Relaxed structures from a DFT study of an O vacancy near the interface of amorphous HfO2 on amorphous In3GaZn2O8

They can include metastable forms and reference structures, such as a clean host or a free molecule. Learned potentials proposed many of the starting structures, and made any amorphous part.

A reaction's end (Ga10H2Hf40In30O159Zn20), relaxed in r2SCAN:
261
Lattice="11 0 0 0 11 0 0 0 26.6804" pbc="T T T"
O 7.859 0.926 0.006
O 4.304 5.717 0.305
In 1.736 9.388 0.275
O 5.011 0.059 0.556
Ga 0.826 4.139 0.727
O 3.481 8.318 0.699
In 9.573 1.89 0.919
O 10.476 5.423 0.941
O 0.47 7.778 0.87
Zn 4.987 1.947 1.089
O 6.968 5.378 1.459
O 8.871 7.39 1.549
Zn 6.904 7.479 1.473
O 7.388 9.648 1.455
In 9.588 9.457 1.751
O 0.548 2.684 1.923
O 0.672 10.239 1.905
O 1.922 5.104 1.975
In 4.817 9.555 1.985
Zn 7.17 0.466 2.147
In 1.832 1.03 2.054
In 3.634 6.544 2.077
In 8.857 5.298 2.35
Ga 0.686 6.524 2.295
O 3.545 2.229 2.449
O 9.192 0.457 2.46
O 6.389 2.328 2.489
Zn 5.911 4.171 2.486
O 9.1 3.231 2.768
O 5.344 7.657 2.768
O 3.091 10.47 2.957
O 2.059 7.419 3.193
Zn 2.99 3.877 3.292
O 4.574 5.078 3.473
O 5.779 10.771 3.519
O 10.498 6.01 3.624
In 1.506 9.295 3.721
Zn 4.245 0.922 3.827
O 10.235 9.133 3.866
Zn 7.705 2.436 3.955
In 10.97 3.434 3.964
O 0.681 1.298 4.238
O 7.879 5.656 4.25
In 9.92 0.166 4.492
In 5.748 6.617 4.665
In 9.228 7.418 4.66
O 1.83 3.965 4.802
O 7.266 8.136 4.843
O 7.992 0.724 4.957
In 6.626 9.986 5.295
O 3.481 1.377 5.487
O 9.792 3.702 5.637
O 7.041 3.122 5.683
O 3.804 6.939 5.654
O 1.831 9.316 5.769
Ga 8.077 4.677 5.858
In 1.525 1.195 6.218
In 2.602 5.282 6.22
O 4.728 9.734 6.309
O 6.302 5.546 6.366
O 10.652 0.07 6.502
Ga 3.344 8.491 6.523
O 9.884 7.956 6.551
Ga 4.241 0.433 6.891
Zn 5.489 3.613 6.866
In 7.615 1.447 6.972
Zn 0.296 9.197 6.974
O 7.439 10.368 7.197
O 5.55 1.589 7.41
O 3.818 4.255 7.505
O 8.805 5.322 7.465
O 1.009 5.556 7.473
In 10.58 3.998 7.662
O 2.721 0.318 7.896
O 0.854 2.276 7.925
Ga 9.146 7.063 7.94
O 9.085 2.34 8.077
Zn 6.362 6.075 8.182
O 2.859 8.104 8.267
In 10.321 0.596 8.558
O 6.333 4.091 8.798
O 7.54 7.565 8.754
O 0.498 9.773 8.857
Zn 1.482 6.738 8.971
In 7.024 9.678 9.084
O 10.425 7.037 9.28
Zn 5.41 1.309 9.416
Zn 2.138 1.94 9.357
In 2.643 9.808 9.515
In 4.315 4.463 9.559
O 4.963 10.376 9.598
O 7.283 1.215 9.684
In 8.028 3.374 9.737
O 9.055 10.037 9.723
O 10.066 4.245 9.798
O 5.28 6.433 9.837
O 3.987 2.444 9.893
O 2.653 5.652 10.238
Ga 10.519 8.808 10.255
O 10.442 1.197 10.524
O 1.363 8.035 10.708
O 2.325 0.451 10.752
Ga 9.82 5.914 10.767
In 7.021 7.074 11.012
O 8.02 5.268 11.145
In 3.764 7.208 11.102
In 8.521 0.571 11.233
O 1.661 2.95 11.2
O 6.657 9.101 11.161
O 9.183 7.667 11.331
In 10.618 3.024 11.601
O 3.56 9.158 11.644
Ga 5.163 10.13 11.57
O 8.512 2.694 11.75
Zn 0.77 0.385 11.851
In 3.58 1.908 11.945
O 4.066 4.07 12.082
In 2.046 4.782 12.107
O 10.824 9.691 12.084
O 5.449 0.877 12.24
O 10.89 5.249 12.17
O 5.402 6.77 12.55
In 1.374 8.356 12.799
Zn 8.071 4.225 12.866
O 8.07 10.705 13.023
In 9.143 8.806 13.1
O 10.834 1.482 13.186
Ga 5.014 5.094 13.238
O 2.596 6.582 13.201
O 2.635 1.003 13.608
O 6.419 4.061 13.744
O 5.254 9.848 13.709
O 10.727 7.516 13.877
O 1.227 3.912 13.957
O 7.733 7.674 14.031
Zn 5.877 8.028 14.031
Hf 6.421 0.378 14.248
O 9.214 4.603 14.375
Hf 10.992 5.593 14.352
Zn 3.422 10.363 14.355
Zn 9.838 0.675 14.734
Hf 1.197 2.019 14.719
O 2.272 8.754 14.71
O 4.359 5.26 14.988
O 5.201 1.897 15.057
Hf 3.182 6.94 15.338
O 8.176 0.214 15.435
Zn 8.282 6.715 15.547
O 0.574 10.985 15.481
O 10.402 2.409 15.694
Hf 5.861 3.84 15.719
O 4.908 7.975 15.712
O 1.489 5.895 15.807
O 5.907 10.773 16.23
O 2.435 2.363 16.307
O 7.531 2.685 16.281
O 7.022 5.37 16.34
O 9.997 5.932 16.25
O 3.237 10.666 16.315
Hf 9.207 3.875 16.377
Hf 1.455 9.672 16.689
Hf 4.375 1.228 16.835
O 7.648 7.916 17.031
Hf 7.829 0.819 17.323
O 4.803 3.351 17.342
O 2.55 7.73 17.285
O 10.856 8.237 17.316
Hf 5.856 8.933 17.298
O 0.015 4.02 17.635
Hf 0.607 6.323 17.62
O 9.588 10.665 17.858
Hf 1.809 3.108 18.031
O 8.566 4.568 18.197
O 5.966 1.252 18.314
Hf 7.02 5.969 18.337
Hf 9.118 8.734 18.299
O 5.269 7.302 18.375
O 7.289 10.008 18.489
O 9.003 1.956 18.559
O 1.861 10.212 18.56
O 3.351 1.859 18.705
O 2.124 5.05 18.671
O 4.719 9.785 18.865
O 0.736 1.799 19.118
Hf 3.441 8.139 19.194
Hf 5.195 2.955 19.425
O 6.036 4.735 19.441
O 8.274 7.135 19.438
Hf 9.936 3.619 19.459
O 10.635 5.866 19.479
Hf 9.989 0.409 19.762
O 1.456 7.669 19.755
Hf 2.532 0.493 20.044
O 10.097 9.179 20.012
Hf 6.209 10.982 20.134
O 6.755 2.198 20.554
Hf 1.529 5.727 20.563
O 3.653 6.62 20.551
O 4.521 1.001 20.738
O 8.659 4.518 20.743
O 0.543 3.939 20.895
O 2.952 9.545 20.894
O 8.174 10.855 20.862
O 0.643 0.036 21.007
O 9.757 2.059 20.988
O 4.248 3.687 21.088
Hf 9.268 6.384 21.115
Hf 0.741 8.967 21.291
O 2.305 1.877 21.646
O 5.941 9.733 21.764
O 0.105 6.923 21.89
Hf 7.466 3.402 21.969
O 7.988 7.661 22.029
Hf 0.417 2.195 22.124
Hf 4.425 5.513 22.111
O 6.428 5.143 22.369
O 2.279 5.57 22.44
Hf 7.998 9.609 22.526
Hf 4.096 2.174 22.633
Hf 4.037 9.209 22.699
O 10.092 9.463 22.721
O 1.962 8.498 22.977
O 8.9 5.459 23.067
O 4.003 0.129 23.196
O 6.13 2.327 23.239
O 4.905 7.354 23.178
O 8.722 2.72 23.417
O 4.057 4.108 23.556
O 0.568 0.716 23.724
Hf 7.239 6.603 23.743
O 0.372 3.31 23.787
Hf 1.318 6.711 23.752
O 8.502 10.981 24.2
O 7.336 8.629 24.27
O 3.19 1.978 24.573
Hf 9.632 4.256 24.606
Hf 10.407 10.249 24.612
H 10.832 8.11 24.73
Hf 7.406 1.771 24.779
O 3.899 9.236 24.842
O 6.061 0.192 24.944
O 5.763 5.803 24.993
O 10.996 5.803 25.016
O 2.83 6.318 24.965
Hf 4.069 0.216 25.307
Hf 1.118 1.919 25.307
H 1.246 9.519 25.27
Hf 3.856 4.277 25.526
O 8.39 6.139 25.456
Hf 4.49 7.371 25.603
O 8.062 3.481 25.717
Hf 7.26 9.876 26.029
O 10.739 0.618 26.157
O 5.317 3.086 26.249
O 10.599 3.165 26.205
O 9.322 9.199 26.21
O 2.139 3.583 26.256
Zn 6.739 4.747 26.336
Hf 9.948 7.095 26.301
O 6.069 8.261 26.531
O 2.384 0.562 26.599

A reaction's end (Ga10H2Hf40In30O159Zn20), relaxed in r2SCAN:
261
Lattice="11 0 0 0 11 0 0 0 26.6804" pbc="T T T"
In 1.646 9.33 0.246
O 4.29 5.606 0.303
O 5.027 10.944 0.501
Ga 0.849 4.157 0.642
O 3.408 8.239 0.631
In 9.499 2.023 0.854
O 10.366 5.337 0.851
O 0.414 7.727 0.903
Zn 5.015 1.861 1.023
O 7.443 9.63 1.397
O 6.898 5.417 1.533
Zn 6.85 7.542 1.544
O 8.822 7.395 1.6
O 0.48 2.63 1.69
In 9.598 9.518 1.786
O 0.675 10.188 1.894
O 1.866 5.067 1.962
In 4.674 9.545 2.019
In 3.626 6.452 2.084
In 1.702 1.02 2.233
Zn 7.192 0.384 2.258
O 3.512 2.192 2.342
Ga 0.694 6.509 2.332
O 9.189 0.515 2.422
O 6.38 2.286 2.414
In 8.81 5.286 2.369
Zn 5.884 4.125 2.522
O 9.089 3.24 2.77
O 5.268 7.658 2.754
O 3.034 10.468 3.026
O 2.082 7.395 3.184
Zn 2.99 3.79 3.335
O 4.534 5.037 3.496
O 5.754 10.726 3.497
O 10.493 5.955 3.612
Zn 4.273 0.953 3.779
In 1.498 9.235 3.829
Zn 7.689 2.436 3.936
O 10.231 9.136 3.873
In 10.916 3.559 3.979
O 0.648 1.417 4.178
O 7.872 5.676 4.265
In 9.925 0.2 4.503
In 5.724 6.615 4.683
In 9.201 7.434 4.683
O 7.222 8.142 4.802
O 7.967 0.717 4.924
O 1.824 3.906 4.851
In 6.611 9.982 5.33
O 3.496 1.45 5.419
O 7.017 3.126 5.65
O 9.762 3.754 5.68
O 3.831 6.927 5.731
Ga 8.046 4.69 5.874
O 1.846 9.155 5.873
In 1.528 1.466 6.184
In 2.599 5.279 6.247
O 4.712 9.763 6.345
O 6.276 5.52 6.371
O 10.731 0.173 6.489
O 9.835 8.046 6.561
Ga 3.396 8.461 6.634
Ga 4.218 0.49 6.829
In 7.613 1.471 6.946
Zn 5.462 3.614 6.859
Zn 0.27 9.273 6.975
O 7.463 10.394 7.21
O 5.545 1.599 7.41
O 0.975 5.634 7.447
O 3.777 4.204 7.53
O 8.751 5.399 7.484
In 10.532 4.082 7.693
O 2.698 0.457 7.84
Ga 9.107 7.149 7.948
O 0.836 2.394 7.958
O 9.052 2.37 8.096
Zn 6.435 6.068 8.175
O 2.998 8.131 8.457
In 10.338 0.657 8.554
O 6.335 4.08 8.797
O 7.512 7.635 8.777
O 0.521 9.813 8.872
Zn 1.393 6.743 8.981
In 7.033 9.757 9.114
O 10.381 7.083 9.289
Zn 5.391 1.328 9.4
Zn 2.119 2.088 9.389
In 2.633 10.01 9.428
In 4.339 4.475 9.569
O 4.895 10.402 9.638
O 7.256 1.174 9.72
O 9.082 10.069 9.745
In 8.014 3.378 9.759
O 10.04 4.29 9.819
O 5.317 6.432 9.786
O 3.994 2.467 9.928
O 2.662 5.677 10.188
Ga 10.523 8.84 10.274
O 10.447 1.249 10.53
In 3.714 7.435 10.633
O 1.329 7.984 10.72
O 2.316 0.535 10.775
Ga 9.782 5.957 10.782
In 6.988 7.129 11.031
O 1.656 3.028 11.206
O 7.986 5.311 11.155
O 6.633 9.169 11.182
In 8.54 0.591 11.25
O 9.156 7.705 11.356
In 10.621 3.072 11.624
Ga 5.116 10.167 11.6
O 3.514 9.166 11.719
Zn 0.757 0.409 11.848
O 8.512 2.719 11.766
In 3.577 1.964 11.978
O 4.053 4.108 12.087
In 2.059 4.876 12.071
O 10.842 9.708 12.092
O 10.881 5.297 12.169
O 5.435 0.907 12.293
O 5.32 6.84 12.496
In 1.416 8.378 12.787
Zn 8.079 4.273 12.859
In 9.152 8.823 13.13
O 8.113 10.768 13.078
O 10.841 1.496 13.197
Ga 5.015 5.171 13.187
O 2.37 6.535 13.379
O 2.63 1.053 13.645
O 6.415 4.122 13.718
O 5.259 9.887 13.736
O 1.203 3.912 13.943
O 10.723 7.582 13.921
O 7.704 7.715 14.049
Zn 5.832 8.036 13.98
Hf 6.432 0.397 14.26
Hf 0.032 5.648 14.325
Zn 3.42 10.396 14.336
O 9.23 4.642 14.367
Zn 9.821 0.665 14.688
Hf 1.183 2.062 14.732
O 2.264 8.801 14.745
O 4.358 5.274 14.965
O 5.188 1.928 15.062
Hf 3.153 6.922 15.328
O 0.549 0.008 15.529
O 8.216 0.142 15.51
Zn 8.272 6.732 15.544
O 10.346 2.401 15.678
Hf 5.848 3.874 15.668
O 4.89 8 15.686
O 1.475 5.864 15.826
O 5.907 10.804 16.238
O 7.533 2.671 16.254
Hf 9.194 3.888 16.333
O 6.988 5.395 16.328
O 9.985 5.951 16.26
O 3.234 10.723 16.305
O 2.407 2.423 16.362
Hf 1.475 9.675 16.642
Hf 4.369 1.262 16.827
O 7.672 7.931 17.05
O 2.501 7.729 17.244
Hf 5.886 8.935 17.239
Hf 7.865 0.826 17.334
O 4.884 3.41 17.378
O 10.819 8.29 17.367
O 10.965 3.959 17.639
Hf 0.578 6.378 17.57
Hf 1.77 3.108 18.1
O 9.644 10.62 18.102
O 8.443 4.549 18.189
O 5.989 1.252 18.296
Hf 6.879 5.95 18.349
O 5.226 7.307 18.282
Hf 9.082 8.675 18.409
O 2.144 5.092 18.528
O 7.315 10.016 18.477
O 9.043 2 18.583
O 2.074 10.077 18.558
O 3.367 1.863 18.72
O 4.804 9.776 18.886
O 0.802 1.618 19.134
Hf 3.413 8.223 19.107
Hf 5.224 2.937 19.396
Hf 9.854 3.756 19.423
O 10.609 5.882 19.404
O 8.117 7.067 19.421
O 5.883 4.848 19.669
O 1.447 7.694 19.719
Hf 10.019 0.582 19.814
Hf 2.498 0.438 20.035
Hf 6.246 10.984 20.089
O 9.959 8.581 20.292
Hf 1.628 5.756 20.4
O 3.672 6.653 20.408
O 6.806 2.181 20.498
O 0.728 3.885 20.549
O 4.526 0.925 20.718
O 8.687 4.618 20.8
O 8.276 10.845 20.839
O 0.594 10.785 20.888
O 4.174 3.514 21.005
O 2.967 9.448 20.98
O 9.782 2.232 21.114
Hf 9.295 6.53 21.093
Hf 0.705 8.822 21.33
O 2.233 1.78 21.708
Hf 4.587 5.386 21.782
O 6.027 9.75 21.751
O 0.245 6.719 21.875
Hf 7.571 3.324 21.967
O 7.9 7.684 21.987
Hf 0.486 2.599 22.147
O 2.502 5.353 22.165
O 6.513 4.999 22.398
Hf 8.067 9.604 22.505
Hf 4.14 2.077 22.578
Hf 4.239 9.108 22.588
O 5.07 7.222 22.934
O 10.204 9.387 22.918
O 6.176 2.219 23.137
O 8.937 5.661 23.102
O 1.952 8.206 23.085
O 4 0.019 23.154
O 4.175 4.028 23.431
O 0.404 4.112 23.466
O 8.654 2.925 23.636
Hf 1.335 6.054 23.615
Hf 7.168 6.612 23.667
O 0.424 1.155 23.768
H 1.809 8.704 23.911
O 8.449 0.101 24.043
O 7.318 8.658 24.226
O 3.258 1.91 24.562
Hf 10.258 10.593 24.607
Hf 9.572 4.457 24.72
O 3.926 9.081 24.726
O 2.909 6.098 24.827
O 6.061 0.178 24.916
Hf 7.234 1.93 24.939
O 5.736 5.723 24.997
O 10.911 6.196 25.039
Hf 4.093 0.072 25.233
H 0.949 9.3 25.202
Hf 4.018 4.196 25.393
Hf 1.312 1.856 25.48
O 8.312 6.093 25.492
Hf 4.442 7.271 25.673
O 10.783 3.229 25.91
O 5.512 2.886 26.033
O 9.358 9.175 26.045
Hf 7.219 9.859 26.004
O 8.201 3.466 26.058
O 10.802 0.639 26.249
O 2.27 3.584 26.227
Zn 6.838 4.859 26.395
O 2.404 0.356 26.474
Hf 9.803 7.14 26.451
O 6.069 8.184 26.481
O 7.922 0.846 26.571

A reaction's end (Ga10H2Hf40In30O159Zn20), relaxed in r2SCAN:
261
Lattice="11 0 0 0 11 0 0 0 26.6804" pbc="T T T"
O 7.862 0.932 0.009
O 4.303 5.724 0.31
In 1.737 9.394 0.28
O 5.012 0.066 0.561
Ga 0.826 4.145 0.732
O 3.483 8.324 0.705
In 9.575 1.894 0.923
O 10.477 5.429 0.946
O 0.472 7.783 0.874
Zn 4.988 1.952 1.094
O 6.969 5.383 1.464
Zn 6.904 7.484 1.478
O 7.389 9.654 1.459
O 8.872 7.395 1.554
In 9.589 9.463 1.755
O 0.549 2.689 1.927
O 0.674 10.244 1.909
O 1.922 5.108 1.981
In 4.819 9.561 1.989
In 1.833 1.036 2.058
In 3.634 6.55 2.084
Zn 7.171 0.472 2.151
Ga 0.687 6.529 2.3
In 8.857 5.303 2.355
O 9.193 0.463 2.465
O 3.545 2.235 2.454
O 6.389 2.333 2.493
Zn 5.91 4.176 2.488
O 9.101 3.237 2.773
O 5.345 7.662 2.773
O 3.092 10.475 2.961
O 2.059 7.424 3.198
Zn 2.991 3.882 3.299
O 4.574 5.083 3.478
O 5.781 10.776 3.524
O 10.499 6.015 3.629
In 1.507 9.302 3.725
Zn 4.246 0.927 3.831
O 10.236 9.138 3.87
Zn 7.706 2.442 3.959
In 10.97 3.44 3.969
O 0.682 1.304 4.241
O 7.88 5.662 4.255
In 9.921 0.172 4.496
In 5.75 6.622 4.669
In 9.229 7.424 4.664
O 1.831 3.968 4.809
O 7.267 8.141 4.848
O 7.993 0.73 4.962
In 6.627 9.992 5.3
O 3.482 1.382 5.491
O 9.793 3.708 5.642
O 7.042 3.128 5.688
O 3.805 6.944 5.658
O 1.832 9.32 5.774
Ga 8.078 4.683 5.863
In 1.526 1.204 6.222
In 2.603 5.288 6.224
O 4.729 9.739 6.314
O 6.302 5.551 6.371
O 10.654 0.077 6.506
Ga 3.345 8.496 6.528
O 9.885 7.962 6.556
Ga 4.242 0.439 6.895
Zn 5.49 3.619 6.871
In 7.616 1.453 6.976
Zn 0.297 9.204 6.978
O 7.441 10.374 7.201
O 5.551 1.595 7.414
O 3.818 4.26 7.51
O 8.805 5.329 7.47
O 1.01 5.562 7.478
In 10.581 4.005 7.666
O 2.721 0.325 7.901
O 0.855 2.283 7.929
Ga 9.146 7.07 7.945
O 9.085 2.346 8.081
Zn 6.363 6.081 8.186
O 2.86 8.11 8.271
In 10.322 0.602 8.562
O 6.334 4.096 8.803
O 7.54 7.572 8.759
O 0.499 9.779 8.861
Zn 1.482 6.744 8.976
In 7.025 9.684 9.088
O 10.425 7.043 9.284
Zn 5.41 1.315 9.421
Zn 2.14 1.944 9.36
In 2.644 9.814 9.52
In 4.316 4.47 9.564
O 4.964 10.382 9.603
O 7.284 1.221 9.688
In 8.029 3.381 9.741
O 9.056 10.043 9.728
O 10.066 4.251 9.803
O 5.28 6.439 9.842
O 3.988 2.45 9.898
O 2.654 5.659 10.242
Ga 10.52 8.814 10.259
O 10.443 1.203 10.528
O 1.363 8.041 10.712
O 2.326 0.457 10.757
Ga 9.821 5.92 10.772
In 7.022 7.08 11.016
O 8.021 5.275 11.149
In 3.765 7.213 11.107
In 8.522 0.577 11.237
O 1.662 2.957 11.205
O 6.657 9.107 11.166
O 9.184 7.673 11.336
In 10.619 3.03 11.605
O 3.56 9.164 11.648
Ga 5.164 10.136 11.575
O 8.514 2.701 11.754
Zn 0.771 0.392 11.855
In 3.581 1.914 11.95
O 4.067 4.077 12.086
In 2.046 4.788 12.112
O 10.825 9.697 12.088
O 5.449 0.883 12.245
O 10.891 5.255 12.174
O 5.403 6.776 12.554
In 1.374 8.362 12.803
Zn 8.072 4.231 12.87
O 8.071 10.712 13.027
In 9.143 8.812 13.105
O 10.835 1.488 13.19
Ga 5.015 5.1 13.242
O 2.598 6.589 13.205
O 2.636 1.01 13.613
O 6.42 4.067 13.748
O 5.254 9.854 13.713
O 10.728 7.523 13.881
O 1.227 3.919 13.962
O 7.734 7.68 14.036
Zn 5.878 8.035 14.036
Hf 6.422 0.384 14.252
O 9.214 4.61 14.379
Hf 10.992 5.6 14.356
Zn 3.422 10.369 14.359
Zn 9.839 0.681 14.737
Hf 1.198 2.025 14.723
O 2.273 8.76 14.715
O 4.361 5.267 14.992
O 5.202 1.903 15.062
Hf 3.183 6.947 15.342
O 8.177 0.219 15.439
O 0.575 10.992 15.486
Zn 8.283 6.72 15.551
O 10.402 2.416 15.697
Hf 5.861 3.846 15.723
O 4.909 7.981 15.716
O 1.49 5.902 15.811
O 5.908 10.779 16.235
O 2.436 2.369 16.311
O 7.531 2.691 16.285
O 7.022 5.376 16.344
O 9.998 5.937 16.255
O 3.238 10.672 16.32
Hf 9.207 3.881 16.381
Hf 1.456 9.678 16.694
Hf 4.377 1.234 16.84
O 7.649 7.921 17.036
Hf 7.831 0.825 17.327
O 4.804 3.357 17.346
O 2.551 7.736 17.289
O 10.858 8.242 17.321
Hf 5.858 8.939 17.302
O 0.015 4.025 17.639
Hf 0.608 6.329 17.624
O 9.59 10.671 17.862
Hf 1.81 3.113 18.035
O 8.567 4.574 18.201
O 5.968 1.258 18.318
Hf 7.021 5.975 18.341
Hf 9.119 8.739 18.304
O 5.27 7.309 18.379
O 7.291 10.014 18.493
O 9.005 1.962 18.562
O 1.864 10.216 18.565
O 3.353 1.865 18.709
O 2.124 5.056 18.675
O 4.72 9.791 18.869
O 0.738 1.802 19.121
Hf 3.441 8.146 19.198
Hf 5.196 2.961 19.429
O 6.037 4.742 19.445
O 8.275 7.141 19.442
Hf 9.936 3.625 19.463
O 10.636 5.872 19.483
Hf 9.991 0.415 19.766
O 1.457 7.675 19.76
Hf 2.533 0.499 20.049
O 10.099 9.185 20.016
Hf 6.211 10.989 20.139
O 6.758 2.204 20.558
Hf 1.53 5.733 20.567
O 3.653 6.626 20.554
O 4.523 1.007 20.742
O 8.66 4.524 20.747
O 0.545 3.944 20.898
O 2.954 9.55 20.899
O 8.176 10.861 20.866
O 0.645 0.042 21.011
O 9.759 2.064 20.99
O 4.249 3.693 21.092
Hf 9.27 6.39 21.119
Hf 0.742 8.973 21.296
O 2.307 1.882 21.65
O 5.943 9.739 21.769
O 0.106 6.928 21.895
Hf 7.468 3.409 21.974
O 7.989 7.667 22.034
Hf 0.418 2.201 22.128
Hf 4.426 5.519 22.114
O 6.428 5.149 22.374
O 2.281 5.576 22.444
Hf 7.999 9.615 22.531
Hf 4.098 2.18 22.637
Hf 4.039 9.215 22.704
O 10.094 9.469 22.726
O 1.964 8.504 22.981
O 8.9 5.464 23.072
O 4.005 0.135 23.2
O 6.133 2.333 23.244
O 4.908 7.36 23.181
O 8.725 2.724 23.419
O 4.059 4.114 23.56
O 0.571 0.721 23.729
Hf 7.238 6.609 23.747
O 0.374 3.315 23.791
Hf 1.319 6.717 23.756
O 8.505 10.987 24.202
O 7.336 8.636 24.275
O 3.193 1.984 24.579
Hf 9.633 4.262 24.609
Hf 10.41 10.254 24.616
H 10.833 8.113 24.734
Hf 7.41 1.776 24.782
O 3.9 9.243 24.847
O 6.064 0.198 24.948
O 5.763 5.809 24.999
O 10.998 5.808 25.021
O 2.832 6.324 24.968
Hf 4.072 0.222 25.312
Hf 1.119 1.926 25.311
H 1.246 9.523 25.276
Hf 3.856 4.285 25.53
O 8.392 6.146 25.46
Hf 4.49 7.377 25.61
O 8.061 3.488 25.718
Hf 7.262 9.881 26.034
O 10.74 0.624 26.161
O 10.599 3.17 26.209
O 9.324 9.204 26.214
O 5.316 3.096 26.258
O 2.139 3.59 26.26
Zn 6.74 4.751 26.341
Hf 9.949 7.1 26.306
O 6.071 8.267 26.536
O 2.385 0.567 26.603
